Relaxed point defects in Na3As (P63cm)

Each is one defect in a periodic cell, named by the atoms that it adds and removes. Nearby atoms may have rearranged, and its site needn't be the most stable one. Unless it was free, the lattice is the bulk crystal's, which may come from another functional.

One As vacancy (As17Na54, charge +3), relaxed in r2SCAN+rVV10:
71
Lattice="8.7007 0 -8.9287 -4.3503 7.535 -8.9287 4.3503 7.535 8.9287" pbc="T T T"
Na 4.207 7.537 -15.168
Na 1.151 7.539 -14.063
As 5.806 5.042 -11.181
As 5.804 10.023 -11.188
As 1.459 7.534 -11.123
Na 4.352 7.538 -10.958
Na -1.289 7.538 -9.926
Na 7.011 2.631 -9.669
Na 2.79 4.78 -9.656
Na 2.781 10.284 -9.654
Na 7.017 12.423 -9.672
Na 7.476 7.543 -9.582
Na 2.1 7.531 -8.309
Na 5.636 5.314 -8.235
Na 5.635 9.758 -8.234
Na 0.099 4.835 -6.968
Na 0.084 10.229 -6.975
Na 4.366 2.524 -6.87
Na 8.631 5.131 -6.927
Na 8.652 9.934 -6.938
Na 4.369 12.532 -6.854
As 7.312 2.518 -6.682
As 2.897 5.083 -6.684
As 7.212 7.539 -6.672
As 2.892 9.982 -6.685
As 7.32 12.554 -6.684
Na 4.441 7.527 -6.258
Na 1.611 2.65 -5.2
Na 5.95 4.885 -5.17
Na 9.901 7.543 -5.166
Na 5.968 10.18 -5.177
Na 1.599 12.411 -5.205
Na 10 3.06 -5.08
Na 1.64 7.543 -5.144
Na 10.004 12.021 -5.077
Na 7.288 2.333 -3.691
Na 3.008 5.109 -3.725
Na 7.044 7.536 -3.705
Na 3.024 9.966 -3.727
Na 7.285 12.735 -3.693
Na -1.539 7.521 -3.477
Na 4.362 2.507 -2.39
Na 8.683 5.037 -2.421
Na 8.69 10.037 -2.42
Na 0.017 10.111 -2.38
Na 4.367 12.567 -2.387
Na 0.024 4.966 -2.344
As 1.422 7.535 -2.284
As 1.483 2.449 -2.217
As 5.782 5.036 -2.24
As 10.168 7.532 -2.219
As 5.788 10.034 -2.242
As 1.483 12.618 -2.226
Na 4.347 7.54 -2.057
Na 2.917 4.886 -0.785
Na 2.908 10.179 -0.789
Na 7.48 7.537 -0.743
Na 1.164 2.727 0.624
Na 1.165 12.352 0.621
Na 5.702 5.35 0.684
Na 1.707 7.532 0.665
Na 5.702 9.722 0.681
Na 10.347 7.52 0.759
As 2.854 5.03 2.192
As 7.236 7.533 2.22
As 2.867 10.048 2.192
Na 4.322 7.532 2.553
Na 6.929 7.532 5.116
Na 3.09 5.3 5.2
Na 3.095 9.771 5.199
Na 4.315 7.537 7.14

One As vacancy (As17Na54, charge +1), relaxed in r2SCAN+rVV10:
71
Lattice="8.7007 0 -8.9287 -4.3503 7.535 -8.9287 4.3503 7.535 8.9287" pbc="T T T"
Na 4.454 7.543 -15.354
Na 1.259 7.558 -14.125
Na 5.738 4.611 -14.043
As 5.791 5.038 -11.153
As 1.467 7.537 -11.169
As 5.789 10.036 -11.157
Na 4.364 7.543 -10.927
Na 7.065 2.664 -9.66
Na 2.808 4.81 -9.668
Na -1.262 7.542 -9.687
Na 7.443 7.534 -9.66
Na 2.79 10.246 -9.666
Na 7.08 12.39 -9.663
Na 1.926 7.517 -8.291
Na 5.644 5.271 -8.208
Na 5.645 9.801 -8.214
Na 4.358 2.52 -6.869
Na 8.656 5.089 -6.932
Na -0.052 9.999 -6.854
Na 8.668 9.982 -6.939
Na -0.036 5.05 -6.823
Na 4.364 12.541 -6.848
As 7.288 2.502 -6.69
As 2.887 5.052 -6.695
As 7.219 7.542 -6.691
As 2.876 10 -6.703
As 7.306 12.575 -6.695
Na 4.398 7.519 -6.306
Na 1.563 2.671 -5.205
Na 5.929 4.855 -5.185
Na 1.483 7.53 -5.168
Na 9.93 7.544 -5.189
Na 5.956 10.198 -5.187
Na 1.546 12.378 -5.212
Na 10.06 2.95 -5.106
Na 7.321 2.304 -3.72
Na 3.015 5.146 -3.733
Na -1.626 7.537 -3.731
Na 7.033 7.525 -3.72
Na 3.023 9.925 -3.737
Na 7.318 12.776 -3.724
Na 4.354 2.505 -2.381
Na 0.001 5.016 -2.395
Na 8.691 5.028 -2.383
Na 8.697 10.043 -2.407
Na -0.005 10.06 -2.414
Na 4.355 12.573 -2.371
As 1.462 2.487 -2.232
As 5.787 5.038 -2.241
As 1.451 7.535 -2.249
As 10.175 7.533 -2.223
As 5.792 10.036 -2.24
As 1.454 12.575 -2.246
Na 4.346 7.543 -1.974
Na 2.866 4.894 -0.764
Na 2.861 10.174 -0.764
Na 7.457 7.543 -0.712
Na 1.235 2.591 0.665
Na 5.694 5.213 0.714
Na 1.689 7.532 0.703
Na 10.397 7.526 0.747
Na 5.691 9.858 0.718
Na 1.26 12.499 0.66
As 2.882 5.025 2.209
As 7.243 7.534 2.228
As 2.891 10.041 2.213
Na 4.347 7.53 2.509
Na 3.062 5.285 5.196
Na 7.013 7.527 5.172
Na 3.074 9.785 5.198
Na 4.357 7.535 7.101

One Na vacancy (As18Na53, charge -1), relaxed in r2SCAN+rVV10:
71
Lattice="8.7007 0 -8.9287 -4.3503 7.535 -8.9287 4.3503 7.535 8.9287" pbc="T T T"
Na 4.37 7.535 -15.324
Na 1.261 7.547 -14.13
Na 6.201 5.188 -14.028
Na 6.21 9.88 -14.027
Na 7.239 7.533 -11.347
As 5.738 4.945 -11.176
As 1.47 7.535 -11.19
As 5.736 10.133 -11.177
Na 4.326 7.552 -11.077
Na 2.942 4.849 -9.679
Na -1.276 7.536 -9.7
Na 2.947 10.235 -9.673
Na 7.043 2.635 -9.636
Na 7.039 12.438 -9.632
Na 5.923 5.469 -8.31
Na 5.925 9.587 -8.317
Na 1.73 7.538 -8.226
Na 0.037 5.055 -7.027
Na 0.038 10.005 -7.038
Na 4.362 2.543 -6.935
Na 4.356 12.532 -6.919
As -1.456 7.536 -6.789
As 7.238 2.477 -6.713
As 2.919 5.042 -6.722
As 2.918 10.034 -6.718
As 7.233 12.604 -6.708
As 7.266 7.537 -6.578
Na 8.751 4.933 -6.543
Na 8.746 10.14 -6.539
Na 4.327 7.535 -6.327
Na 5.79 4.866 -5.258
Na 5.784 10.213 -5.261
Na 1.502 2.694 -5.207
Na 10.045 7.541 -5.187
Na 1.485 12.377 -5.21
Na 1.009 7.538 -5.117
Na 7.354 2.431 -3.794
Na 7.354 12.652 -3.792
Na 2.952 5.23 -3.741
Na 6.962 7.539 -3.73
Na 2.947 9.843 -3.74
Na 8.663 5.087 -2.472
Na 8.667 9.987 -2.473
Na 4.361 2.524 -2.377
Na 4.359 12.556 -2.38
As 5.784 5.045 -2.252
As 5.785 10.03 -2.251
As 1.454 2.507 -2.236
Na -0.004 5.003 -2.216
As 1.525 7.533 -2.24
As 10.179 7.535 -2.215
Na -0.009 10.071 -2.216
As 1.451 12.561 -2.238
Na 4.356 7.54 -1.856
Na 2.835 4.927 -0.693
Na 7.459 7.539 -0.729
Na 2.824 10.147 -0.694
Na 1.061 7.534 0.616
Na 1.308 2.379 0.742
Na 5.748 5.173 0.713
Na 10.375 7.541 0.749
Na 5.746 9.915 0.711
Na 1.308 12.695 0.744
As 7.209 7.544 2.19
As 2.925 10.11 2.247
As 2.932 4.967 2.25
Na 4.259 7.54 2.304
Na 7.016 7.534 5.139
Na 2.991 5.128 5.201
Na 2.995 9.945 5.198
Na 4.353 7.537 6.987

One interstitial As atom (As19Na54, charge +1), loosely relaxed in r2SCAN+rVV10:
73
Lattice="8.7007 0 -8.9287 -4.3503 7.535 -8.9287 4.3503 7.535 8.9287" pbc="T T T"
Na 4.38 7.49 -15.292
Na 1.288 7.605 -14.113
Na 6.144 4.877 -14.02
Na 5.698 10.442 -13.988
As 5.79 5.074 -11.106
As 1.393 7.473 -11.116
As 5.768 10.06 -11.099
Na 4.307 7.577 -10.784
Na 3 4.88 -9.67
Na -1.366 7.699 -9.707
Na 7.15 2.709 -9.62
Na 7.405 7.581 -9.64
Na 2.764 10.224 -9.569
Na 7.164 12.406 -9.581
Na 5.729 5.27 -8.157
Na 5.716 9.914 -8.156
Na 1.568 7.505 -8.136
Na 4.319 12.612 -6.963
Na 8.673 5.037 -6.938
Na 4.327 2.563 -6.731
As -0.016 5.056 -6.674
As 2.953 5.138 -6.684
As -1.391 7.413 -6.723
Na -0.003 10.014 -6.681
Na 8.638 10.091 -6.664
As 7.283 2.494 -6.623
As 7.229 7.549 -6.638
As 2.893 10.104 -6.64
As 7.2 12.603 -6.644
Na 4.335 7.611 -6.399
Na 5.839 10.227 -5.165
Na 1.476 12.459 -5.187
Na 1.373 2.975 -5.096
Na 6.013 4.926 -5.121
Na 1.224 7.299 -5.106
Na 9.878 7.425 -5.098
Na 3.118 5.284 -3.686
Na -1.71 7.618 -3.706
Na 6.974 7.592 -3.662
Na 2.934 9.794 -3.724
Na 7.464 12.771 -3.73
Na 7.301 2.324 -3.644
Na 4.314 12.64 -3.433
Na -0.012 5.053 -2.437
Na -0.035 10.086 -2.398
Na 8.685 10.057 -2.376
Na 4.337 2.544 -2.346
Na 8.673 5.068 -2.268
As 1.41 2.524 -2.163
As 5.778 5.074 -2.169
As 1.449 7.552 -2.178
As 10.16 7.554 -2.166
As 5.728 10.18 -2.183
As 1.529 12.586 -2.191
Na 4.358 7.606 -1.817
Na 2.787 4.905 -0.695
Na 2.628 10.053 -0.739
Na 4.329 12.552 -0.694
Na 7.428 7.601 -0.643
Na 1.333 2.417 0.78
Na 5.657 5.197 0.775
Na 1.537 7.532 0.794
Na 10.364 7.577 0.776
Na 5.656 10.016 0.821
Na 1.398 12.627 0.816
As 2.796 10.057 2.231
As 2.885 5.027 2.298
As 7.21 7.582 2.281
Na 4.319 7.59 2.525
Na 6.903 7.706 5.178
Na 2.972 9.776 5.233
Na 3.037 5.273 5.274
Na 4.336 7.532 7.124

One interstitial As atom (As19Na54, charge +3), loosely relaxed in r2SCAN+rVV10:
73
Lattice="8.7007 0 -8.9287 -4.3503 7.535 -8.9287 4.3503 7.535 8.9287" pbc="T T T"
As 4.369 7.534 -16.536
Na 5.922 4.837 -14.161
Na 1.229 7.545 -14.157
Na 5.934 10.243 -14.145
Na 4.357 7.531 -13.571
As 5.774 5.086 -11.247
As 1.522 7.533 -11.244
As 5.782 9.995 -11.233
Na 4.356 7.548 -10.609
Na 7.256 2.521 -9.725
Na 2.82 4.828 -9.699
Na -1.445 7.539 -9.728
Na 7.499 7.549 -9.686
Na 2.776 10.251 -9.675
Na 7.266 12.528 -9.725
Na 5.666 5.313 -8.365
Na 1.775 7.528 -8.351
Na 5.638 9.764 -8.348
Na 4.399 2.505 -6.894
Na 0.003 5.039 -6.856
Na 0 10.039 -6.872
As 2.927 5.043 -6.754
Na 8.707 4.995 -6.834
Na 8.701 10.071 -6.837
Na 4.38 12.543 -6.832
As 7.525 2.062 -6.702
As 7.229 7.535 -6.748
As -1.931 7.55 -6.714
As 2.927 10.009 -6.74
As 7.505 13 -6.718
Na 4.356 7.525 -6.577
Na 1.528 2.586 -5.273
Na 10.078 7.542 -5.266
Na 1.493 12.48 -5.274
Na 5.701 5.178 -5.17
Na 1.639 7.552 -5.165
Na 5.7 9.865 -5.163
Na 2.872 4.977 -3.759
Na 7.319 7.523 -3.763
Na 2.878 10.101 -3.759
Na 7.253 2.529 -3.659
Na -1.416 7.528 -3.668
Na 7.239 12.538 -3.686
As 1.453 2.507 -2.306
Na 4.334 2.482 -2.338
Na -0.014 4.994 -2.333
As 5.812 5.014 -2.316
Na 8.74 5.026 -2.331
As 1.45 7.534 -2.308
Na 4.368 7.543 -2.318
As 10.165 7.535 -2.306
Na 8.749 10.049 -2.35
Na -0.008 10.081 -2.348
As 5.819 10.06 -2.313
As 1.453 12.566 -2.312
Na 4.337 12.589 -2.331
Na 2.898 5.016 -0.824
Na 7.289 7.546 -0.828
Na 2.9 10.046 -0.822
Na 1.495 2.588 0.606
Na 5.715 5.227 0.646
Na 10.093 7.507 0.599
Na 5.716 9.889 0.648
Na 1.499 12.484 0.596
Na 1.66 7.53 0.667
As 7.275 7.539 2.147
As 2.907 10.056 2.148
As 2.906 5.024 2.152
Na 4.364 7.545 2.398
Na 3.009 5.208 5.132
Na 7.063 7.521 5.13
Na 3.017 9.885 5.128
Na 4.35 7.543 6.994

One interstitial As atom (As19Na54, charge -1), relaxed in r2SCAN+rVV10:
73
Lattice="8.7007 0 -8.9287 -4.3503 7.535 -8.9287 4.3503 7.535 8.9287" pbc="T T T"
Na 4.55 7.469 -15.522
Na 1.312 7.41 -14.289
Na 5.854 4.832 -14.008
Na 5.948 10.21 -14.016
Na 3.185 9.637 -12.749
Na 6.157 7.515 -12.232
As 1.436 7.67 -11.386
As 5.618 5.013 -10.992
As 5.626 10.037 -11.015
Na 4.094 7.528 -10.27
Na 7.165 2.712 -9.767
Na 2.723 10.265 -9.774
Na 7.18 12.299 -9.754
Na 2.89 4.638 -9.621
Na 7.505 7.49 -9.565
Na 1.429 7.434 -8.291
Na 5.724 5.115 -8.129
As -1.562 7.357 -8.146
Na 5.71 9.893 -8.145
Na 4.306 12.545 -7.077
Na 4.332 2.439 -7.049
Na 8.703 4.964 -6.868
As 7.257 2.457 -6.756
Na -0.092 5.083 -6.764
As 2.865 10.002 -6.766
As 2.892 4.993 -6.713
As 7.217 7.479 -6.655
Na -0.067 9.872 -6.724
Na 8.651 10.003 -6.728
As 7.244 12.546 -6.725
Na 4.303 7.524 -6.482
As -1.354 7.49 -5.659
Na 1.487 2.634 -5.344
Na 1.537 12.364 -5.324
Na 5.979 4.937 -5.22
Na 5.741 10.37 -5.165
Na 9.871 7.461 -5.141
Na 1.42 7.607 -5.005
Na 6.868 7.616 -3.762
Na 2.883 5.205 -3.745
Na 2.986 10.133 -3.705
Na 7.222 12.825 -3.664
Na 4.471 2.654 -3.526
Na -0.196 5.201 -2.773
Na -0.184 9.824 -2.72
As 1.411 2.681 -2.459
Na 8.693 9.995 -2.491
Na 8.673 5.061 -2.448
As 1.308 12.328 -2.425
As 5.731 5.063 -2.301
As 10.259 7.522 -2.237
As 5.748 10.102 -2.245
As 1.484 7.495 -2.073
Na 4.324 7.579 -1.979
Na 4.119 12.86 -1.705
Na 3.74 1.624 -1.08
Na 2.676 4.953 -0.831
Na 2.572 10.012 -0.792
Na 7.453 7.515 -0.739
Na 1.291 2.426 0.632
Na 5.556 5.13 0.64
Na 10.514 7.503 0.637
Na 1.322 12.467 0.57
Na 5.542 9.834 0.653
Na 1.639 7.491 0.825
As 2.875 4.949 2.187
As 7.187 7.503 2.189
As 2.855 10.001 2.216
Na 4.316 7.473 2.507
Na 3.143 9.613 5.15
Na 3.106 5.337 5.165
Na 7.111 7.369 5.22
Na 4.785 7.484 7.363

One interstitial As atom (As19Na54, charge +2, atomic moments summing to 0.4 μB), relaxed in r2SCAN+rVV10:
73
Lattice="8.7007 0 -8.9287 -4.3503 7.535 -8.9287 4.3503 7.535 8.9287" pbc="T T T"
Na 4.406 7.524 -15.31
Na 1.302 7.635 -14.123
Na 6.071 4.913 -14.014
As 5.773 5.065 -11.079
As 1.386 7.463 -11.14
As 5.776 10.049 -11.088
Na 4.299 7.569 -10.763
Na 2.963 4.872 -9.663
Na -1.354 7.725 -9.67
Na 7.06 2.673 -9.596
Na 7.415 7.63 -9.604
Na 2.74 10.236 -9.565
Na 7.149 12.399 -9.563
Na 5.737 5.278 -8.155
Na 1.602 7.548 -8.168
Na 5.664 9.873 -8.151
As 0.005 5.026 -7.003
Na 8.659 5.069 -6.966
Na 4.331 12.594 -7.018
Na 4.319 2.558 -6.722
As -1.313 7.278 -6.65
Na -0.016 10.013 -6.684
Na 8.681 10.09 -6.693
As 7.277 2.519 -6.611
As 2.77 5.109 -6.642
As 7.21 7.556 -6.612
As 2.88 10.087 -6.631
As 7.228 12.612 -6.628
Na 4.301 7.58 -6.318
Na 5.899 10.189 -5.187
Na 1.439 12.437 -5.189
Na 1.372 2.879 -5.104
Na 6.114 4.915 -5.054
Na 1.238 7.337 -5.09
Na 9.838 7.366 -5.055
Na 10.008 2.987 -5.024
Na 2.937 9.812 -3.702
Na 4.325 12.613 -3.664
Na 7.447 12.791 -3.706
Na 7.329 2.277 -3.616
Na 3.075 5.229 -3.64
Na -1.695 7.606 -3.635
Na 6.966 7.597 -3.626
Na 4.352 2.519 -2.384
Na -0.019 10.106 -2.38
Na 8.653 10.074 -2.399
Na -0.025 5.057 -2.278
As 1.425 2.531 -2.156
As 5.768 5.069 -2.156
Na 8.678 5.055 -2.234
As 1.448 7.563 -2.154
As 10.151 7.567 -2.155
As 5.717 10.175 -2.215
As 1.536 12.595 -2.214
Na 4.353 7.599 -1.839
Na 4.321 12.588 -0.977
Na 2.86 4.888 -0.69
Na 2.68 10.086 -0.735
Na 7.445 7.598 -0.632
Na 1.265 2.528 0.757
Na 5.67 5.232 0.783
Na 1.571 7.484 0.779
Na 10.369 7.566 0.78
Na 5.698 9.959 0.761
Na 1.367 12.648 0.77
As 2.869 5.043 2.302
As 7.222 7.57 2.299
As 2.918 10.189 2.282
Na 4.33 7.593 2.553
Na 6.929 7.672 5.211
Na 3.052 5.282 5.302
Na 2.967 9.815 5.29
Na 4.339 7.544 7.112

One interstitial Na atom (As18Na55, charge +1), relaxed in r2SCAN+rVV10:
73
Lattice="8.7007 0 -8.9287 -4.3503 7.535 -8.9287 4.3503 7.535 8.9287" pbc="T T T"
Na 4.36 7.586 -15.45
Na 5.729 4.858 -14.23
Na 1.327 7.782 -14.17
Na 6.07 10.155 -14.183
As 5.925 5.044 -11.251
As 1.488 7.586 -11.209
As 5.849 10.084 -11.217
Na 4.385 7.554 -10.91
Na 6.946 2.505 -9.705
Na 2.973 4.813 -9.698
Na -1.242 7.721 -9.696
Na 7.428 7.893 -9.698
Na 2.7 10.143 -9.731
Na 7.348 12.374 -9.732
Na 5.837 5.286 -8.256
Na 1.723 7.492 -8.255
Na 5.614 10.086 -8.238
Na 0.033 5.044 -7.162
Na 4.376 2.551 -7.058
Na 0.013 10.066 -7.089
Na 8.758 10.079 -7.086
As 7.27 2.569 -6.778
As 7.303 7.576 -6.776
As 2.907 10.09 -6.758
As 7.299 12.581 -6.76
As 2.915 5.072 -6.714
As -1.418 7.538 -6.706
Na 4.398 12.588 -6.565
Na 8.732 5.057 -6.521
Na 4.402 7.596 -6.488
Na 1.716 2.575 -5.288
Na 5.775 4.823 -5.261
Na 1.33 7.802 -5.281
Na 10.014 7.753 -5.259
Na 6.115 10.123 -5.239
Na 1.384 12.349 -5.245
Na 0.031 5.111 -3.996
Na 7.498 2.477 -3.793
Na 7.126 7.414 -3.8
Na 3.158 10.015 -3.802
Na 7.264 12.839 -3.803
Na 3.049 5.28 -3.742
Na -1.708 7.569 -3.739
Na 4.355 2.526 -2.627
Na 0.06 10.086 -2.624
Na 8.719 10.108 -2.637
As 1.437 2.654 -2.318
As 5.827 5.044 -2.296
As 1.427 7.494 -2.312
As 10.18 7.583 -2.295
As 5.839 10.069 -2.28
As 1.477 12.597 -2.286
Na 4.388 12.601 -2.259
Na 8.737 5.062 -2.186
Na 4.365 7.578 -2.02
Na 0.017 5.064 -1.177
Na 3.126 4.81 -0.777
Na 7.46 7.728 -0.808
Na 2.731 10.171 -0.771
Na 1.273 2.467 0.672
Na 5.95 5.254 0.683
Na 10.295 7.376 0.686
Na 1.676 7.453 0.673
Na 5.665 9.885 0.664
Na 1.418 12.842 0.657
As 2.924 5.044 2.156
As 7.297 7.585 2.172
As 2.957 10.094 2.213
Na 4.391 7.542 2.447
Na 2.883 5.279 5.132
Na 7.122 7.42 5.122
Na 3.066 9.9 5.184
Na 4.405 7.595 6.902

As in place of one Na atom (As19Na53, charge +2), relaxed in r2SCAN+rVV10:
72
Lattice="8.7007 0 -8.9287 -4.3503 7.535 -8.9287 4.3503 7.535 8.9287" pbc="T T T"
As 4.35 7.521 -14.827
Na 5.919 4.817 -14.085
Na 1.214 7.521 -14.092
Na 5.923 10.238 -14.093
As 5.799 5.017 -11.118
As 1.451 7.533 -11.132
As 5.795 10.044 -11.132
Na 4.346 7.536 -11.004
Na 7.153 2.656 -9.729
Na 2.758 4.772 -9.687
Na -1.249 7.53 -9.724
Na 7.523 7.53 -9.678
Na 2.759 10.288 -9.681
Na 7.148 12.37 -9.721
Na 5.483 5.561 -8.284
Na 2.059 7.528 -8.286
Na 5.491 9.511 -8.284
Na -0.027 10.039 -6.952
Na 4.37 2.485 -6.948
Na -0.027 5.016 -6.935
Na 8.708 4.986 -6.948
Na 8.721 10.055 -6.929
Na 4.345 12.568 -6.944
As 7.479 2.1 -6.706
As 2.914 5.045 -6.699
As -1.873 7.537 -6.685
As 7.214 7.528 -6.693
As 2.915 10.004 -6.701
As 7.448 12.917 -6.687
Na 4.342 7.524 -6.037
Na 1.546 2.67 -5.232
Na 5.873 4.894 -5.151
Na 1.276 7.54 -5.156
Na 9.953 7.517 -5.229
Na 5.879 10.192 -5.154
Na 1.539 12.377 -5.226
Na 7.412 2.23 -3.705
Na 2.952 5.125 -3.716
Na -1.77 7.533 -3.697
Na 7.128 7.535 -3.712
Na 2.957 9.934 -3.716
Na 7.412 12.837 -3.701
Na 4.345 2.509 -2.406
Na -0.007 5.015 -2.406
Na 8.697 5.024 -2.404
Na -0.003 10.05 -2.404
Na 8.703 10.048 -2.407
Na 4.344 12.562 -2.408
As 1.44 2.492 -2.263
As 5.786 5.036 -2.269
As 1.454 7.528 -2.271
As 10.16 7.53 -2.263
As 5.792 10.032 -2.268
As 1.44 12.568 -2.259
Na 4.34 7.538 -2.036
Na 2.798 4.848 -0.75
Na 7.445 7.545 -0.748
Na 2.796 10.227 -0.74
Na 1.322 2.271 0.654
Na 5.644 5.282 0.68
Na 1.736 7.528 0.679
Na 10.403 7.509 0.656
Na 5.643 9.79 0.689
Na 1.307 12.798 0.661
As 2.888 5.012 2.204
As 7.253 7.537 2.203
As 2.901 10.039 2.207
Na 4.346 7.513 2.566
Na 3.022 5.237 5.161
Na 6.992 7.532 5.156
Na 3.032 9.811 5.156
Na 4.343 7.529 7.001

As in place of one Na atom (As19Na53, charge -2), loosely relaxed in r2SCAN+rVV10:
72
Lattice="8.7007 0 -8.9287 -4.3503 7.535 -8.9287 4.3503 7.535 8.9287" pbc="T T T"
Na 4.54 7.522 -15.34
Na 1.372 7.619 -14.144
Na 5.772 4.929 -13.879
Na 5.911 10.078 -13.896
Na 4.816 7.538 -11.667
As 1.547 7.544 -11.233
As 5.734 4.901 -10.916
As 5.693 10.21 -10.945
Na -1.296 7.675 -10.088
Na 7.334 7.527 -9.788
Na 7.269 2.745 -9.622
Na 3.059 5.088 -9.632
Na 2.936 9.95 -9.63
Na 7.326 12.235 -9.597
Na 1.508 7.457 -8.233
Na 5.827 5.213 -8.098
Na 5.69 9.818 -8.128
As -1.422 7.524 -7.472
Na 4.366 2.489 -7.062
Na 8.691 10.093 -6.773
Na 4.359 12.542 -6.837
As 7.251 7.542 -6.666
Na -0.056 9.918 -6.73
As 7.284 2.465 -6.63
As 2.891 5.01 -6.63
Na 8.701 4.977 -6.561
As 2.888 10.008 -6.62
As 7.288 12.601 -6.628
Na -0.072 5.148 -6.454
Na 4.324 7.498 -6.396
Na 1.631 2.591 -5.216
Na 5.722 4.774 -5.151
Na 5.858 10.168 -5.163
Na 1.388 12.319 -5.229
Na 10.016 7.649 -5.094
As -1.5 7.48 -4.961
Na 1.397 7.624 -4.975
Na 7.049 7.478 -3.734
Na 7.175 12.646 -3.669
Na 7.334 2.497 -3.646
Na 2.938 5.151 -3.632
Na 3.029 10.026 -3.617
Na -0.24 9.661 -2.85
Na -0.23 5.396 -2.818
As 1.42 2.583 -2.299
Na 4.367 2.555 -2.33
Na 8.706 10.035 -2.303
As 1.401 12.478 -2.306
As 5.797 5.05 -2.241
As 10.193 7.567 -2.192
As 5.825 10.059 -2.233
Na 8.675 5.119 -2.1
Na 4.347 12.554 -2.054
As 1.618 7.529 -1.982
Na 4.41 7.568 -1.847
Na 2.635 4.98 -0.685
Na 7.402 7.668 -0.706
Na 2.494 10.05 -0.674
Na 1.396 2.418 0.706
Na 5.708 5.077 0.679
Na 10.477 7.472 0.711
Na 5.576 10.163 0.7
Na 1.493 12.682 0.686
Na 1.468 7.473 0.879
As 7.233 7.532 2.159
As 2.902 4.983 2.302
As 2.879 10.078 2.29
Na 4.339 7.541 2.364
Na 7.078 7.367 5.004
Na 2.9 5.176 5.282
Na 3.042 9.944 5.25
Na 4.377 7.526 7

As in place of one Na atom (As19Na53, charge +1, atomic moments summing to 0.4 μB), loosely relaxed in r2SCAN+rVV10:
72
Lattice="8.7007 0 -8.9287 -4.3503 7.535 -8.9287 4.3503 7.535 8.9287" pbc="T T T"
As 4.345 7.532 -15.033
Na 5.882 4.87 -14.132
Na 1.253 7.489 -14.132
Na 5.934 10.188 -14.133
Na 3.104 5.38 -12.686
Na 6.837 7.527 -12.688
Na 3.122 9.655 -12.69
As 5.794 5.025 -11.151
As 1.467 7.527 -11.151
As 5.791 10.023 -11.153
Na 4.348 7.532 -10.853
Na 7.141 2.69 -9.723
Na 2.768 4.788 -9.694
Na -1.198 7.531 -9.701
Na 7.51 7.529 -9.695
Na 2.768 10.26 -9.691
Na 7.119 12.326 -9.699
Na 5.541 5.465 -8.269
Na 1.902 7.528 -8.24
Na 5.574 9.649 -8.241
Na 0.012 10.075 -6.955
Na 4.371 2.475 -6.947
Na -0.01 5.017 -6.903
Na 8.717 4.981 -6.946
Na 8.699 10.045 -6.898
Na 4.312 12.557 -6.949
As 7.403 2.238 -6.732
As 2.929 5.014 -6.709
As 7.234 7.499 -6.707
As -1.584 7.587 -6.715
As 2.919 10.005 -6.694
As 7.262 12.694 -6.715
Na 4.353 7.512 -6.129
Na 1.562 2.664 -5.207
Na 5.904 4.83 -5.154
Na 9.959 7.511 -5.206
Na 1.221 7.572 -5.152
Na 1.535 12.384 -5.197
Na 5.877 10.261 -5.149
Na 2.986 5.178 -3.729
Na 7.072 7.532 -3.73
Na 2.984 9.879 -3.704
Na 4.372 2.515 -2.429
Na -0.011 5.043 -2.43
Na 8.683 5.003 -2.427
Na -0.009 10.025 -2.426
Na 8.683 10.063 -2.439
Na 4.361 12.55 -2.419
As 1.443 2.498 -2.25
As 5.786 5.041 -2.246
As 1.468 7.526 -2.243
As 10.15 7.53 -2.249
As 5.787 10.02 -2.242
As 1.436 12.569 -2.231
Na 4.34 7.539 -1.949
Na 2.781 4.818 -0.734
Na 7.464 7.542 -0.732
Na 2.765 10.272 -0.707
Na 1.299 2.177 0.664
Na 5.639 5.293 0.702
Na 1.722 7.533 0.702
Na 10.496 7.496 0.667
Na 5.647 9.807 0.707
Na 1.218 12.946 0.7
As 2.897 5.029 2.226
As 7.239 7.537 2.227
As 2.891 10.05 2.235
Na 4.343 7.538 2.605
Na 2.991 5.182 5.184
Na 7.047 7.531 5.184
Na 2.993 9.874 5.169
Na 4.331 7.534 6.928

As in place of one Na atom (As19Na53, charge -1, atomic moments summing to 0.4 μB), relaxed in r2SCAN+rVV10:
72
Lattice="8.7007 0 -8.9287 -4.3503 7.535 -8.9287 4.3503 7.535 8.9287" pbc="T T T"
Na 4.461 7.483 -15.245
Na 1.331 7.713 -14.12
Na 6.085 9.925 -13.94
Na 4.611 7.552 -11.578
As 1.5 7.553 -11.186
As 5.719 4.923 -10.999
As 5.737 10.208 -11.015
Na 7.298 7.554 -10.017
Na -1.308 7.654 -9.892
Na 2.884 9.999 -9.661
Na 7.195 2.726 -9.631
Na 3.008 4.986 -9.641
Na 7.296 12.325 -9.607
Na 5.822 5.299 -8.165
Na 1.586 7.407 -8.194
Na 5.656 9.809 -8.179
As -1.369 7.632 -7.129
Na 0.055 10.125 -7.085
Na 4.377 2.523 -7.049
Na 8.677 10.016 -7.025
As 2.874 5.011 -6.651
As 7.228 7.518 -6.7
As 2.894 10.043 -6.652
Na 4.375 12.572 -6.746
As 7.278 2.45 -6.648
As 7.294 12.554 -6.646
Na 8.712 4.962 -6.532
Na -0.077 5.065 -6.385
Na 4.289 7.529 -6.365
Na 1.701 2.573 -5.166
Na 5.725 4.812 -5.198
Na 5.977 10.119 -5.19
Na 1.401 12.348 -5.185
Na 9.988 7.692 -5.148
Na 1.158 7.708 -5.026
Na 9.931 12.125 -5.007
As -1.727 7.083 -4.75
Na 7.389 2.585 -3.696
Na 2.959 5.255 -3.688
Na 7.081 7.449 -3.733
Na 3.087 9.954 -3.678
Na 7.126 12.679 -3.681
Na -0.14 5.262 -2.704
Na -0.077 9.924 -2.556
Na 4.36 2.557 -2.39
Na 8.707 10.02 -2.367
As 5.808 5.041 -2.252
As 1.432 2.559 -2.236
As 10.19 7.566 -2.208
As 5.832 10.065 -2.218
As 1.435 12.529 -2.222
Na 8.682 5.12 -2.082
As 1.624 7.57 -2.087
Na 4.342 12.552 -2.097
Na 4.444 7.559 -1.86
Na 2.731 4.949 -0.718
Na 7.453 7.724 -0.684
Na 2.666 10.057 -0.685
Na 5.81 5.211 0.68
Na 10.464 7.478 0.73
Na 5.604 10.13 0.746
Na 1.293 2.454 0.753
Na 1.435 7.418 0.784
Na 1.496 12.694 0.767
As 7.239 7.559 2.21
As 2.905 5.001 2.272
As 2.856 10.053 2.273
Na 4.325 7.541 2.389
Na 7.112 7.398 5.099
Na 2.845 5.182 5.24
Na 3.084 9.888 5.236
Na 4.365 7.532 6.966
